Relaxed crystal structures

Sr3NiIrO6 (R-3c), relaxed in r2SCAN:
{"group": "R-3c", "cell": {"a": 9.613, "c": 11.055}, "sites": [["Sr", "18e", 0.3656, 0, 0.25], ["Ni", "6a", 0, 0, 0.25], ["Ir", "6b", 0, 0, 0], ["O", "36f", 0.0252, 0.1744, 0.3854]]}

Sr2NiWO6 (I4/m), relaxed in r2SCAN:
{"group": "I4/m", "cell": {"a": 5.545, "c": 7.941}, "sites": [["Sr", "4d", 0, 0.5, 0.25], ["Ni", "2a", 0, 0, 0], ["W", "2b", 0, 0, 0.5], ["O", "4e", 0, 0, 0.2583], ["O", "8h", 0.2927, 0.2236, 0]]}

Ca2NiWO6 (P21/c), relaxed in r2SCAN:
{"group": "P2_1/n", "cell": {"a": 5.379, "b": 5.538, "c": 7.662, "beta": 90.38}, "sites": [["Ca", "4e", 0.9875, 0.053, 0.2524], ["Ni", "2b", 0.5, 0, 0], ["W", "2c", 0.5, 0, 0.5], ["O", "4e", 0.0888, 0.4736, 0.2419], ["O", "4e", 0.7119, 0.3046, 0.0433], ["O", "4e", 0.1921, 0.2152, 0.9517]]}

La2NiWO6 (P21/c), relaxed in r2SCAN:
{"group": "P2_1/n", "cell": {"a": 5.588, "b": 5.681, "c": 7.957, "beta": 90.31}, "sites": [["La", "4e", 0.9895, 0.0539, 0.2515], ["Ni", "2b", 0.5, 0, 0], ["W", "2c", 0.5, 0, 0.5], ["O", "4e", 0.0901, 0.4862, 0.2478], ["O", "4e", 0.7071, 0.2987, 0.043], ["O", "4e", 0.199, 0.2141, 0.9506]]}

Eu2NiWO6 (I4/m), relaxed in r2SCAN:
{"group": "I4/m", "cell": {"a": 5.51, "c": 7.944}, "sites": [["Eu", "4d", 0, 0.5, 0.25], ["Ni", "2a", 0, 0, 0], ["W", "2b", 0, 0, 0.5], ["O", "4e", 0, 0, 0.257], ["O", "8h", 0.3092, 0.2058, 0]]}

Ca2NiWO6 (P21/c), relaxed in r2SCAN+U:
{"group": "P2_1/n", "cell": {"a": 5.388, "b": 5.552, "c": 7.679, "beta": 90.38}, "sites": [["Ca", "4e", 0.9872, 0.0535, 0.2524], ["Ni", "2b", 0.5, 0, 0], ["W", "2c", 0.5, 0, 0.5], ["O", "4e", 0.0907, 0.4721, 0.2409], ["O", "4e", 0.7123, 0.3059, 0.0441], ["O", "4e", 0.1906, 0.2156, 0.9504]]}
